Relaxed point defects in BiAlO3 (R3c)

Each is one defect in a periodic cell, named by the atoms that it adds and removes. Nearby atoms may have rearranged, and its site needn't be the most stable one. Unless it was free, the lattice is the bulk crystal's, which may come from another functional.

One O vacancy (Al16Bi16O47, charge +2), loosely relaxed in r2SCAN:
79
Lattice="-5.3726 -9.3057 0 -10.7452 0 0 -5.3726 -3.1019 -8.9054" pbc="T T T"
Al -18.807 -10.879 -8.194
Al -13.431 -10.833 -8.189
Al -16.129 -6.207 -8.163
Al -10.719 -6.209 -8.133
O -8.338 -9.308 -7.283
O -5.624 -4.595 -7.252
O -11.969 -11.487 -7.172
O -17.282 -11.445 -7.225
O -13.666 -9.252 -7.196
O -17.4 -7.223 -7.175
O -11.989 -7.221 -7.192
O -14.608 -6.787 -7.22
O -10.959 -4.587 -7.215
O -14.699 -2.577 -7.215
O -9.299 -2.559 -7.192
O -9.184 -6.772 -7.135
Bi -8.081 -4.463 -6.909
Bi -13.423 -4.64 -6.761
Bi -10.82 -9.378 -6.744
Bi -16.086 -9.303 -6.746
Al -8.099 -7.981 -6.123
Al -13.429 -7.735 -5.953
Al -10.744 -3.112 -5.938
Al -5.385 -3.149 -5.949
O -15.873 -10.8 -4.987
O -10.538 -10.847 -4.969
O -12.175 -8.768 -4.968
O -17.577 -8.7 -4.992
O -14.936 -8.343 -4.988
O -9.536 -8.346 -5.007
O -13.214 -6.156 -4.979
O -9.426 -4.192 -5.007
O -14.857 -4.136 -4.993
O -6.901 -3.923 -5.033
O -12.251 -3.696 -4.992
Bi -18.813 -10.857 -4.497
Bi -13.441 -10.73 -4.486
Bi -16.013 -6.159 -4.495
Bi -10.767 -6.204 -4.54
Al -16.135 -9.273 -3.715
Al -10.727 -9.299 -3.7
Al -13.403 -4.64 -3.731
Al -8.07 -4.481 -3.636
O -9.237 -5.704 -2.875
O -14.603 -9.859 -2.77
O -10.961 -7.687 -2.772
O -5.6 -7.693 -2.754
O -14.695 -5.649 -2.779
O -6.601 -5.281 -2.802
O -11.904 -5.238 -2.767
O -2.922 -3.048 -2.768
O -12.007 -0.995 -2.753
O -9.238 -9.91 -2.749
O -8.292 -2.98 -2.726
O -6.623 -0.979 -2.731
Bi -8.047 -7.76 -2.273
Bi -13.427 -7.743 -2.285
Bi -10.777 -3.075 -2.275
Bi -5.36 -3.077 -2.249
Al -10.741 -6.212 -1.505
Al -5.383 -6.227 -1.484
Al -8.052 -1.541 -1.476
Al -2.693 -1.545 -1.491
O -14.844 -7.228 -0.557
O -10.481 -4.608 -0.553
O -13.178 -9.26 -0.524
O -7.825 -9.292 -0.484
O -9.477 -7.209 -0.534
O -12.252 -6.79 -0.55
O -6.874 -6.813 -0.514
O -5.114 -4.622 -0.525
O -12.179 -2.585 -0.541
O -6.792 -2.56 -0.505
O -4.186 -2.172 -0.524
O -9.585 -2.119 -0.543
Bi -16.09 -9.313 -0.078
Bi -10.787 -9.288 -0.079
Bi -13.425 -4.642 -0.118
Bi -8.043 -4.619 -0.055

One O vacancy (Al16Bi16O47, charge +1, atomic moments summing to 0.6 μB), loosely relaxed in r2SCAN:
79
Lattice="-5.3726 -9.3057 0 -10.7452 0 0 -5.3726 -3.1019 -8.9054" pbc="T T T"
Al -18.799 -10.884 -8.196
Al -13.426 -10.866 -8.174
Al -16.12 -6.211 -8.176
Al -10.734 -6.21 -8.16
O -8.326 -9.308 -7.271
O -17.287 -11.452 -7.217
O -11.93 -11.454 -7.191
O -13.654 -9.255 -7.21
O -17.386 -7.255 -7.227
O -12 -7.213 -7.208
O -14.608 -6.789 -7.223
O -9.219 -6.834 -7.211
O -10.952 -4.61 -7.197
O -5.638 -4.61 -7.216
O -14.696 -2.578 -7.221
O -9.306 -2.56 -7.186
Bi -16.078 -9.332 -6.757
Bi -10.794 -9.339 -6.748
Bi -8.036 -4.667 -6.732
Bi -13.417 -4.644 -6.749
Al -8.076 -7.925 -6.1
Al -13.432 -7.736 -5.953
Al -10.731 -3.112 -5.937
Al -5.378 -3.113 -5.943
O -15.878 -10.806 -4.981
O -10.512 -10.812 -4.984
O -12.166 -8.753 -4.977
O -17.557 -8.734 -5.011
O -14.944 -8.338 -5.004
O -9.528 -8.336 -5.009
O -13.193 -6.157 -4.984
O -14.859 -4.125 -4.996
O -12.25 -3.696 -4.992
O -6.889 -3.74 -4.958
O -9.456 -4.142 -4.946
Bi -18.796 -10.864 -4.505
Bi -13.425 -10.759 -4.502
Bi -16.108 -6.176 -4.522
Bi -10.762 -6.199 -4.531
Al -16.125 -9.284 -3.728
Al -10.726 -9.296 -3.715
Al -13.426 -4.656 -3.735
Al -8.078 -4.485 -3.625
O -9.238 -9.908 -2.757
O -14.603 -9.846 -2.768
O -10.948 -7.688 -2.775
O -5.623 -7.685 -2.785
O -14.707 -5.654 -2.777
O -9.264 -5.675 -2.825
O -6.599 -5.252 -2.792
O -11.914 -5.242 -2.764
O -2.92 -3.055 -2.767
O -12.007 -0.99 -2.758
O -6.622 -0.986 -2.75
O -8.311 -2.971 -2.714
Bi -8.053 -7.767 -2.276
Bi -13.431 -7.749 -2.285
Bi -10.776 -3.075 -2.279
Bi -5.358 -3.077 -2.272
Al -10.736 -6.209 -1.502
Al -5.383 -6.218 -1.506
Al -8.059 -1.529 -1.475
Al -2.69 -1.547 -1.489
O -14.854 -7.227 -0.562
O -10.48 -4.603 -0.558
O -13.174 -9.255 -0.53
O -7.832 -9.273 -0.518
O -9.479 -7.212 -0.529
O -12.25 -6.789 -0.55
O -6.878 -6.812 -0.534
O -5.14 -4.62 -0.543
O -12.184 -2.585 -0.535
O -6.793 -2.555 -0.52
O -4.189 -2.171 -0.536
O -9.59 -2.114 -0.534
Bi -16.112 -9.312 -0.064
Bi -13.43 -4.666 -0.125
Bi -8.044 -4.64 -0.055
Bi -10.741 -9.304 -0.039

One Al vacancy (Al15Bi16O48, charge -3), loosely relaxed in r2SCAN:
79
Lattice="-5.3726 -9.3057 0 -10.7452 0 0 -5.3726 -3.1019 -8.9054" pbc="T T T"
Bi -5.373 -3.098 -8.756
Al -18.745 -10.805 -8.232
Al -13.505 -10.831 -8.23
Al -16.099 -6.28 -8.231
Al -10.744 -6.202 -8.138
O -19.976 -11.74 -7.251
O -12.079 -11.434 -7.252
O -16.291 -4.739 -7.256
O -17.278 -11.423 -7.244
O -13.701 -9.247 -7.246
O -8.288 -9.227 -7.23
O -17.364 -7.241 -7.238
O -11.995 -7.238 -7.226
O -14.594 -6.811 -7.223
O -9.218 -6.771 -7.23
O -11.013 -4.593 -7.234
O -9.343 -2.563 -7.22
Bi -10.72 -9.602 -6.667
Bi -16.118 -9.31 -6.716
Bi -13.699 -4.523 -6.672
Bi -7.822 -4.496 -6.677
Al -13.409 -7.761 -5.961
Al -8.067 -7.736 -5.962
Al -10.76 -3.123 -5.963
O -15.857 -10.821 -4.998
O -17.555 -8.782 -4.999
O -12.185 -8.808 -5.001
O -14.949 -8.334 -5.008
O -9.554 -8.279 -4.963
O -7.772 -6.156 -4.998
O -9.558 -4.136 -4.952
O -12.284 -3.666 -5.009
O -13.133 -6.218 -4.948
O -10.464 -10.703 -4.827
O -14.775 -4.204 -4.829
O -7.006 -3.722 -4.837
Bi -10.744 -6.2 -4.603
Bi -5.362 -6.069 -4.537
Bi -7.944 -1.619 -4.54
Bi -2.8 -1.602 -4.538
Al -16.116 -9.305 -3.742
Al -10.735 -9.256 -3.697
Al -13.391 -4.687 -3.696
Al -8.11 -4.671 -3.695
O -14.614 -9.9 -2.766
O -11.037 -7.684 -2.783
O -5.606 -7.699 -2.772
O -9.306 -5.717 -2.772
O -11.881 -5.205 -2.779
O -2.926 -3.036 -2.754
O -12.005 -1.001 -2.761
O -9.235 -9.863 -2.715
O -14.662 -5.678 -2.709
O -6.542 -5.242 -2.748
O -8.33 -3.061 -2.722
O -6.638 -1.015 -2.746
Bi -13.485 -7.78 -2.325
Bi -8.019 -7.792 -2.324
Bi -10.74 -3.053 -2.322
Bi -5.373 -3.107 -2.317
Al -10.745 -6.206 -1.53
Al -5.368 -6.22 -1.5
Al -8.074 -1.548 -1.501
Al -2.677 -1.542 -1.5
O -13.176 -9.256 -0.559
O -9.5 -7.235 -0.567
O -12.265 -6.778 -0.578
O -6.898 -6.793 -0.567
O -10.479 -4.617 -0.565
O -12.169 -2.577 -0.559
O -6.782 -2.55 -0.552
O -9.555 -2.167 -0.551
O -4.194 -2.167 -0.558
O -7.84 -9.268 -0.541
O -14.849 -7.196 -0.543
O -5.15 -4.605 -0.547
Bi -7.996 -4.623 -0.048
Bi -2.732 -4.609 -0.049
Bi -5.375 -0.056 -0.048

One Bi vacancy (Al16Bi15O48, charge -3), loosely relaxed in r2SCAN:
79
Lattice="-5.3726 -9.3057 0 -10.7452 0 0 -5.3726 -3.1019 -8.9054" pbc="T T T"
Al -18.875 -10.912 -8.166
Al -13.348 -10.892 -8.164
Al -10.746 -6.204 -8.18
Al -16.13 -6.111 -8.163
O -17.28 -11.435 -7.235
O -8.268 -9.257 -7.219
O -13.69 -9.243 -7.238
O -17.378 -7.228 -7.234
O -12.006 -7.233 -7.237
O -14.631 -6.814 -7.215
O -9.223 -6.784 -7.241
O -11.006 -4.59 -7.244
O -9.327 -2.534 -7.211
O -12 -11.369 -7.022
O -5.64 -4.696 -7.032
O -14.591 -2.529 -7.02
Bi -10.797 -9.415 -6.782
Bi -7.949 -4.652 -6.78
Bi -13.504 -4.564 -6.779
Bi -16.121 -9.311 -6.742
Al -5.376 -3.101 -6.058
Al -8.071 -7.76 -5.968
Al -13.43 -7.749 -5.967
Al -10.741 -3.111 -5.968
O -15.897 -10.819 -4.985
O -12.168 -8.793 -5.024
O -17.537 -8.748 -4.987
O -14.933 -8.366 -4.994
O -9.566 -8.351 -5.005
O -13.192 -6.17 -4.994
O -7.801 -6.149 -5.023
O -14.865 -4.123 -4.951
O -9.493 -4.113 -4.997
O -12.281 -3.689 -5.031
O -6.895 -3.689 -4.96
O -10.495 -10.819 -4.948
Bi -8.096 -10.852 -4.53
Bi -16.094 -6.163 -4.525
Bi -10.742 -6.2 -4.546
Bi -8.037 -1.582 -4.523
Al -16.117 -9.306 -3.7
Al -10.745 -9.295 -3.735
Al -13.422 -4.658 -3.736
Al -8.07 -4.658 -3.735
O -14.622 -9.931 -2.756
O -9.253 -9.89 -2.763
O -10.996 -7.695 -2.803
O -5.572 -7.695 -2.758
O -9.321 -5.672 -2.795
O -14.681 -5.649 -2.76
O -6.554 -5.255 -2.772
O -11.916 -5.236 -2.798
O -8.296 -3.064 -2.767
O -2.916 -3.04 -2.776
O -6.642 -1.004 -2.767
O -12.031 -0.974 -2.75
Bi -5.377 -3.108 -2.282
Bi -13.513 -7.788 -2.232
Bi -8.003 -7.812 -2.231
Bi -10.737 -3.033 -2.232
Al -10.748 -6.208 -1.539
Al -5.368 -6.245 -1.464
Al -8.099 -1.541 -1.466
Al -2.66 -1.526 -1.468
O -9.485 -7.183 -0.559
O -12.23 -6.822 -0.566
O -10.538 -4.627 -0.559
O -5.131 -4.605 -0.552
O -6.795 -2.569 -0.554
O -4.206 -2.15 -0.561
O -13.175 -9.276 -0.508
O -7.925 -9.247 -0.516
O -14.795 -7.136 -0.517
O -6.885 -6.779 -0.517
O -12.189 -2.566 -0.51
O -9.53 -2.248 -0.525
Bi -10.687 -9.26 -0.068
Bi -13.422 -4.719 -0.068
Bi -8.12 -4.621 -0.069

One interstitial O atom (Al16Bi16O49, charge -2), loosely relaxed in r2SCAN:
81
Lattice="-5.3726 -9.3057 0 -10.7452 0 0 -5.3726 -3.1019 -8.9054" pbc="T T T"
Al -18.865 -10.893 -8.199
Al -13.454 -10.824 -8.189
Al -10.771 -6.174 -8.137
Al -16.404 -6.343 -7.876
O -17.422 -7.879 -7.553
O -8.554 -9.35 -7.286
O -5.645 -4.467 -7.346
O -14.716 -2.609 -7.27
O -17.353 -11.419 -7.202
O -11.969 -11.4 -7.213
O -13.627 -9.161 -7.229
O -9.224 -6.754 -7.161
O -10.95 -4.539 -7.21
O -14.749 -11.719 -7.082
O -12.046 -7.04 -7.08
O -14.765 -6.735 -7.064
Bi -16.056 -9.482 -6.766
Bi -10.789 -9.296 -6.786
Bi -8.032 -4.545 -6.835
Bi -13.495 -4.683 -6.736
O -6.754 -6.193 -6.169
Al -7.968 -7.662 -5.957
Al -5.421 -3.072 -6
Al -13.451 -7.727 -5.914
Al -10.768 -3.144 -5.867
O -9.632 -8.432 -5.079
O -10.545 -10.817 -5.023
O -17.59 -8.808 -4.975
O -14.945 -8.41 -4.954
O -14.917 -4.085 -5.025
O -12.304 -3.733 -5.004
O -6.956 -3.692 -5.022
O -12.214 -8.721 -4.909
O -13.325 -6.151 -4.887
O -9.525 -4.163 -4.907
O -15.937 -10.893 -4.831
Bi -10.603 -6.287 -4.634
Bi -13.474 -10.803 -4.505
Bi -8.095 -10.83 -4.503
Bi -15.954 -6.166 -4.547
O -8.348 -6.408 -4.438
Al -16.169 -9.287 -3.698
Al -10.755 -9.299 -3.746
Al -13.344 -4.647 -3.669
Al -8.098 -4.641 -3.661
O -9.267 -9.94 -2.786
O -14.607 -9.81 -2.751
O -5.69 -7.672 -2.76
O -10.812 -7.648 -2.776
O -6.521 -5.184 -2.779
O -8.289 -2.982 -2.774
O -2.893 -3.039 -2.755
O -6.626 -0.972 -2.761
O -11.847 -5.215 -2.721
O -14.612 -5.588 -2.607
O -12.022 -0.975 -2.646
Bi -8.137 -7.608 -2.404
Bi -13.44 -7.699 -2.324
O -9.165 -5.503 -2.34
Bi -5.407 -3.068 -2.268
Bi -10.734 -3.064 -2.167
Al -5.441 -6.191 -1.51
Al -10.734 -6.136 -1.459
Al -8.035 -1.479 -1.507
Al -2.717 -1.538 -1.452
O -13.136 -9.206 -0.554
O -14.888 -7.234 -0.615
O -12.298 -6.773 -0.589
O -6.979 -6.756 -0.574
O -9.532 -2.005 -0.577
O -5.258 -4.623 -0.455
O -10.446 -4.513 -0.461
O -6.793 -2.498 -0.537
O -4.228 -2.181 -0.542
O -7.93 -9.321 -0.382
O -9.595 -7.175 -0.372
O -12.232 -2.607 -0.413
Bi -13.56 -4.784 -0.159
Bi -16.149 -9.349 -0.144
Bi -8.153 -4.617 -0.113
Bi -10.737 -9.263 -0.031

One interstitial O atom (Al16Bi16O49, charge -1, atomic moments summing to 0.9 μB), loosely relaxed in r2SCAN:
81
Lattice="-5.3726 -9.3057 0 -10.7452 0 0 -5.3726 -3.1019 -8.9054" pbc="T T T"
Al -16.036 -6.156 -8.263
Al -13.499 -10.862 -8.167
Al -18.869 -10.827 -8.153
Al -10.768 -6.2 -8.124
O -17.109 -7.5 -7.623
O -5.64 -4.552 -7.29
O -20.154 -11.809 -7.215
O -12.025 -11.467 -7.174
O -17.379 -11.45 -7.186
O -13.685 -9.206 -7.237
O -8.362 -9.211 -7.225
O -9.235 -6.763 -7.158
O -14.57 -6.683 -7.218
O -10.992 -4.589 -7.164
O -11.954 -7.193 -7.089
O -9.402 -2.489 -7.116
Bi -7.997 -4.627 -6.85
Bi -16.132 -9.403 -6.754
Bi -10.854 -9.327 -6.752
Bi -13.452 -4.611 -6.732
O -6.94 -6.44 -6.076
Al -13.457 -7.714 -5.978
Al -10.747 -3.126 -5.876
Al -5.439 -3.102 -5.944
Al -8.181 -7.759 -5.792
O -17.625 -8.845 -4.975
O -9.694 -8.506 -5.038
O -15.012 -8.329 -5.039
O -14.873 -4.054 -4.995
O -6.934 -3.863 -5.018
O -12.274 -3.689 -4.957
O -10.662 -10.869 -4.933
O -15.891 -10.846 -4.888
O -12.264 -8.767 -4.943
O -13.283 -6.131 -4.948
O -9.545 -4.166 -4.869
Bi -10.705 -6.222 -4.615
Bi -8.14 -10.851 -4.489
Bi -13.466 -10.818 -4.487
Bi -15.977 -6.158 -4.543
O -8.42 -6.439 -4.422
Al -16.182 -9.283 -3.719
Al -10.798 -9.312 -3.704
Al -13.384 -4.635 -3.687
Al -8.101 -4.681 -3.647
O -14.624 -9.827 -2.776
O -5.644 -7.665 -2.785
O -10.878 -7.643 -2.78
O -11.823 -5.193 -2.763
O -6.518 -5.217 -2.759
O -9.303 -9.938 -2.75
O -14.611 -5.611 -2.652
O -8.289 -3.008 -2.745
O -2.926 -3.043 -2.741
O -12.05 -0.975 -2.719
O -6.673 -0.944 -2.7
Bi -8.132 -7.637 -2.361
Bi -13.434 -7.701 -2.273
O -9.122 -5.575 -2.337
Bi -10.769 -3.042 -2.341
Bi -5.405 -3.065 -2.243
Al -5.398 -6.18 -1.506
Al -10.71 -6.145 -1.469
Al -8.069 -1.484 -1.472
Al -2.713 -1.527 -1.469
O -10.366 -4.487 -0.601
O -9.595 -2.02 -0.565
O -13.205 -9.191 -0.516
O -14.874 -7.185 -0.55
O -6.924 -6.808 -0.541
O -12.269 -6.718 -0.545
O -5.229 -4.603 -0.485
O -12.184 -2.552 -0.536
O -6.828 -2.507 -0.487
O -4.22 -2.174 -0.511
O -7.896 -9.317 -0.406
O -9.576 -7.223 -0.415
Bi -8.066 -4.673 -0.169
Bi -5.459 -9.258 -0.092
Bi -2.748 -4.663 -0.069
Bi -10.756 -9.275 -0.009

One interstitial Al atom (Al17Bi16O48, charge +3), loosely relaxed in r2SCAN:
81
Lattice="-5.3726 -9.3057 0 -10.7452 0 0 -5.3726 -3.1019 -8.9054" pbc="T T T"
Al -13.42 -10.869 -8.205
Al -18.835 -10.83 -8.186
Al -16.109 -6.193 -8.193
Al -10.752 -6.201 -8.093
O -20.118 -11.778 -7.258
O -13.667 -9.222 -7.288
O -14.768 -11.759 -7.216
O -17.361 -11.479 -7.187
O -11.975 -11.421 -7.182
O -8.315 -9.217 -7.24
O -12.032 -7.153 -7.175
O -9.201 -6.759 -7.216
O -5.613 -4.551 -7.241
O -17.291 -7.147 -7.084
O -14.616 -6.733 -7.145
O -10.95 -4.603 -7.126
Bi -16.042 -9.563 -6.884
Bi -10.824 -9.361 -6.762
Bi -8.08 -4.764 -6.765
Bi -13.352 -4.73 -6.734
Al -5.366 -3.027 -6.061
Al -8.164 -7.815 -5.998
Al -13.404 -7.749 -5.961
Al -10.726 -3.153 -5.89
O -14.914 -8.446 -5.057
Bi -16.332 -6.825 -5.084
O -15.899 -10.824 -4.982
O -10.518 -10.784 -5.007
O -12.204 -8.787 -4.998
O -17.508 -8.675 -5.005
O -9.609 -8.342 -4.985
O -7.883 -6.187 -5.004
O -13.181 -6.142 -4.959
O -14.829 -3.955 -4.971
O -9.353 -4.03 -4.977
O -6.655 -3.784 -4.855
O -12.225 -3.703 -4.926
Bi -10.718 -6.262 -4.484
Bi -13.46 -1.66 -4.484
Bi -8.09 -1.59 -4.49
Al -10.765 -9.276 -3.766
Al -5.331 -4.557 -3.849
Al -16.124 -9.381 -3.688
Al -13.345 -4.665 -3.691
Al -8.103 -4.653 -3.673
O -14.595 -9.895 -2.788
O -11.012 -7.699 -2.784
O -5.604 -7.71 -2.82
O -14.824 -5.413 -2.837
O -6.585 -5.215 -2.76
O -12.031 -10.248 -2.733
O -9.345 -10.002 -2.718
O -9.324 -5.669 -2.734
O -11.937 -5.263 -2.677
O -13.583 -3.028 -2.731
O -8.284 -3.033 -2.718
O -12.036 -0.97 -2.746
Bi -13.444 -7.782 -2.298
Bi -7.997 -7.78 -2.293
Bi -10.779 -3.177 -2.253
Bi -5.325 -2.629 -2.097
Al -5.397 -6.146 -1.573
Al -10.743 -6.223 -1.476
Al -8.118 -1.529 -1.478
Al -2.59 -1.537 -1.453
O -13.302 -9.201 -0.57
O -14.808 -7.027 -0.609
O -6.905 -6.757 -0.595
O -7.779 -9.244 -0.524
O -9.495 -7.25 -0.532
O -12.216 -6.842 -0.498
O -10.437 -4.623 -0.497
O -5.137 -4.543 -0.479
O -12.141 -2.584 -0.504
O -6.768 -2.4 -0.461
O -9.582 -2.117 -0.517
O -4.125 -2.066 -0.429
Bi -2.857 -4.759 -0.155
Bi -8.046 -4.668 -0.093
Bi -10.7 -0.036 -0.092
Bi -10.778 -9.213 -0.03

One interstitial Al atom (Al17Bi16O48, charge +2, atomic moments summing to 0.8 μB), loosely relaxed in r2SCAN:
81
Lattice="-5.3726 -9.3057 0 -10.7452 0 0 -5.3726 -3.1019 -8.9054" pbc="T T T"
Al -13.405 -10.866 -8.206
Al -18.818 -10.837 -8.189
Al -16.103 -6.199 -8.198
Al -10.75 -6.217 -8.095
O -13.699 -9.242 -7.279
O -20.096 -11.792 -7.235
O -14.737 -11.807 -7.232
O -17.337 -11.483 -7.203
O -11.959 -11.417 -7.169
O -8.287 -9.227 -7.233
O -12.026 -7.199 -7.188
O -9.225 -6.797 -7.173
O -14.608 -6.734 -7.161
O -5.613 -4.552 -7.245
O -17.293 -7.14 -7.083
O -10.975 -4.623 -7.124
Bi -16.061 -9.521 -6.881
Bi -10.805 -9.36 -6.772
Bi -8.118 -4.759 -6.822
Bi -13.367 -4.716 -6.755
Al -13.412 -7.756 -5.98
Al -8.154 -7.814 -5.986
Al -5.371 -3.047 -6.041
Al -10.744 -3.151 -5.907
O -14.916 -8.442 -5.057
O -15.91 -10.821 -5.009
O -10.509 -10.793 -4.984
O -12.195 -8.784 -5.031
O -17.509 -8.666 -4.988
O -9.61 -8.342 -4.989
Bi -16.329 -6.79 -5.046
O -7.883 -6.194 -4.999
O -13.184 -6.147 -4.975
O -14.854 -3.994 -4.959
O -9.386 -4.049 -4.987
O -12.248 -3.697 -4.933
O -6.674 -3.784 -4.838
Bi -10.741 -6.23 -4.506
Bi -13.457 -1.627 -4.472
Bi -8.079 -1.6 -4.502
Al -10.768 -9.244 -3.785
Al -16.125 -9.378 -3.699
Al -13.38 -4.662 -3.703
Al -8.102 -4.668 -3.705
Al -5.35 -4.467 -3.74
O -12.102 -10.192 -2.803
O -14.628 -9.924 -2.79
O -16.327 -7.726 -2.804
O -11.034 -7.683 -2.797
O -9.354 -5.655 -2.755
O -14.826 -5.438 -2.823
O -6.615 -5.28 -2.759
O -12.017 -0.993 -2.751
O -9.293 -9.898 -2.729
O -11.958 -5.252 -2.694
O -8.286 -3.046 -2.727
O -2.877 -3.006 -2.73
Bi -13.451 -7.795 -2.302
Bi -7.984 -7.758 -2.317
Bi -10.764 -3.186 -2.268
Bi -5.31 -2.509 -2.085
Al -5.385 -6.152 -1.558
Al -10.75 -6.224 -1.488
Al -8.136 -1.541 -1.48
Al -2.561 -1.536 -1.433
O -13.29 -9.217 -0.574
O -9.488 -7.265 -0.555
O -14.806 -7.047 -0.587
O -6.877 -6.762 -0.556
O -7.735 -9.234 -0.531
O -12.221 -6.844 -0.516
O -10.439 -4.633 -0.505
O -5.124 -4.549 -0.471
O -12.108 -2.596 -0.522
O -9.591 -2.124 -0.524
O -6.857 -2.468 -0.414
O -3.979 -2.083 -0.269
Bi -16.064 -9.324 -0.085
Bi -2.855 -4.726 -0.145
Bi -8.023 -4.647 -0.115
Bi -10.741 -9.24 -0.049

One interstitial Bi atom (Al16Bi17O48, charge +5), loosely relaxed in r2SCAN:
81
Lattice="-5.3726 -9.3057 0 -10.7452 0 0 -5.3726 -3.1019 -8.9054" pbc="T T T"
Al -18.829 -10.89 -8.215
Al -13.432 -10.924 -8.189
Al -16.141 -6.205 -8.173
Al -10.674 -6.096 -7.917
O -14.714 -2.752 -7.412
O -12.012 -11.661 -7.318
O -17.385 -7.305 -7.28
O -14.785 -11.724 -7.217
O -13.534 -9.283 -7.188
O -8.444 -9.26 -7.233
O -14.61 -6.877 -7.234
O -9.162 -6.711 -7.184
O -10.955 -4.483 -7.184
O -17.444 -11.351 -7.053
O -5.669 -4.761 -7.115
O -11.885 -7.087 -6.975
Bi -10.757 -9.111 -6.868
Bi -16.083 -9.307 -6.825
Bi -13.334 -4.697 -6.797
Bi -7.952 -4.644 -6.772
Al -5.385 -3.178 -6.239
Al -8.07 -7.708 -5.975
Al -10.652 -3.086 -5.966
Al -13.388 -7.728 -5.916
O -10.454 -10.842 -5.339
O -17.537 -8.736 -5.061
O -14.931 -8.398 -5.017
O -9.636 -8.236 -5.032
O -7.725 -6.108 -5.022
O -14.837 -4.014 -4.993
O -9.393 -4.034 -4.961
O -12.17 -3.769 -4.979
Bi -18.321 -10.801 -4.924
O -16.03 -10.813 -4.946
O -12.201 -8.769 -4.925
O -13.318 -6.146 -4.935
O -6.742 -3.604 -4.862
Bi -13.333 -10.764 -4.572
Bi -15.987 -6.271 -4.585
Bi -10.702 -6.019 -4.529
Al -10.749 -9.031 -3.763
Al -8.049 -4.655 -3.782
Al -16.055 -9.311 -3.713
Al -13.396 -4.713 -3.698
Bi -4.79 -2.515 -3.591
O -9.328 -9.983 -2.91
O -6.495 -1.051 -2.941
O -14.567 -9.951 -2.778
O -5.609 -7.735 -2.833
O -9.308 -5.639 -2.801
O -2.895 -3.08 -2.766
O -12.009 -0.989 -2.758
O -10.972 -7.64 -2.681
O -14.745 -5.633 -2.72
O -6.637 -5.401 -2.695
O -11.931 -5.203 -2.71
O -8.12 -3.105 -2.576
Bi -13.349 -7.749 -2.303
Bi -8.044 -7.719 -2.334
Bi -10.812 -3.024 -2.296
Bi -6.159 -3.607 -1.641
Al -2.736 -1.582 -1.552
Al -5.33 -6.404 -1.523
Al -10.786 -6.175 -1.515
Al -8.203 -1.498 -1.419
O -8.165 -9.316 -0.596
O -13.076 -9.241 -0.616
O -14.852 -7.359 -0.58
O -6.838 -7.058 -0.601
O -12.239 -2.576 -0.562
O -4.396 -2.24 -0.562
O -9.414 -6.98 -0.501
O -12.283 -6.741 -0.506
O -10.519 -4.581 -0.532
O -9.68 -2.086 -0.519
O -5.237 -4.9 -0.299
Bi -16.163 -9.258 -0.217
O -7.025 -2.437 -0.201
Bi -13.411 -4.669 -0.101
Bi -5.214 -0.065 -0.15
Bi -8.372 -4.914 -0.035

One interstitial Bi atom (Al16Bi17O48, charge +3), loosely relaxed in r2SCAN:
81
Lattice="-5.3726 -9.3057 0 -10.7452 0 0 -5.3726 -3.1019 -8.9054" pbc="T T T"
Bi -18.424 -7.883 -8.898
Al -18.815 -10.901 -8.197
Al -13.444 -10.867 -8.197
Al -16.05 -6.169 -8.181
Al -10.78 -6.201 -8.047
O -11.832 -11.456 -7.351
O -17.203 -11.394 -7.305
O -18.929 -9.233 -7.263
O -12.095 -7.211 -7.254
O -16.103 -4.572 -7.288
O -17.422 -7.055 -7.15
O -14.669 -6.947 -7.24
O -11.059 -4.589 -7.239
O -9.253 -2.674 -7.191
O -14.559 -2.486 -7.069
O -13.68 -9.438 -7.007
O -9.374 -6.794 -6.97
Bi -8.207 -4.722 -6.868
Bi -16.161 -9.289 -6.823
Bi -10.741 -9.22 -6.837
Bi -13.494 -4.542 -6.824
Al -5.319 -3.096 -6.15
Al -13.455 -7.673 -6.027
Al -10.758 -3.138 -6.006
Al -8.08 -7.73 -5.882
O -6.833 -3.846 -5.187
O -15.891 -10.827 -5.055
O -12.288 -3.658 -5.096
O -10.653 -10.818 -5.038
O -17.49 -8.762 -5.033
O -12.098 -8.595 -5.023
O -9.464 -8.545 -4.961
O -13.189 -6.12 -5.046
O -9.537 -4.238 -5.032
Bi -13.733 -10.408 -4.912
O -14.834 -8.457 -4.92
O -14.889 -4.041 -4.882
O -7.826 -6.256 -4.792
Bi -8.105 -10.744 -4.567
Bi -10.863 -6.283 -4.62
Bi -5.487 -6.071 -4.518
Al -13.329 -4.673 -3.861
Al -8.242 -4.749 -3.755
Al -16.194 -9.217 -3.69
Al -10.732 -9.218 -3.729
Bi -6.245 -2.711 -3.45
O -11.846 -5.265 -2.879
O -8.295 -3.057 -2.89
O -17.425 -10.227 -2.802
O -10.854 -7.675 -2.771
O -5.654 -7.635 -2.774
O -6.493 -5.15 -2.76
O -13.282 -3.082 -2.753
O -9.337 -10.096 -2.731
O -12.14 -10.029 -2.744
O -14.734 -9.893 -2.701
O -14.57 -5.671 -2.717
O -9.272 -5.609 -2.559
Bi -10.863 -3.068 -2.369
Bi -13.513 -7.813 -2.328
Bi -8.183 -7.655 -2.298
Bi -4.423 -3.703 -1.769
Al -10.743 -6.222 -1.539
Al -8.103 -1.51 -1.529
Al -2.61 -1.436 -1.494
Al -5.464 -6.369 -1.407
O -12.308 -6.828 -0.615
O -7.013 -6.79 -0.569
O -6.671 -2.63 -0.642
O -9.388 -2.409 -0.572
O -13.194 -9.332 -0.451
O -7.801 -9.217 -0.547
O -14.895 -7.356 -0.546
O -9.576 -7.252 -0.453
O -10.808 -4.649 -0.491
O -11.991 -2.348 -0.549
O -3.946 -2.168 -0.265
O -5.174 -4.92 -0.201
Bi -8.024 -4.393 -0.238
Bi -10.859 -0.073 -0.188
Bi -10.775 -9.323 -0.137
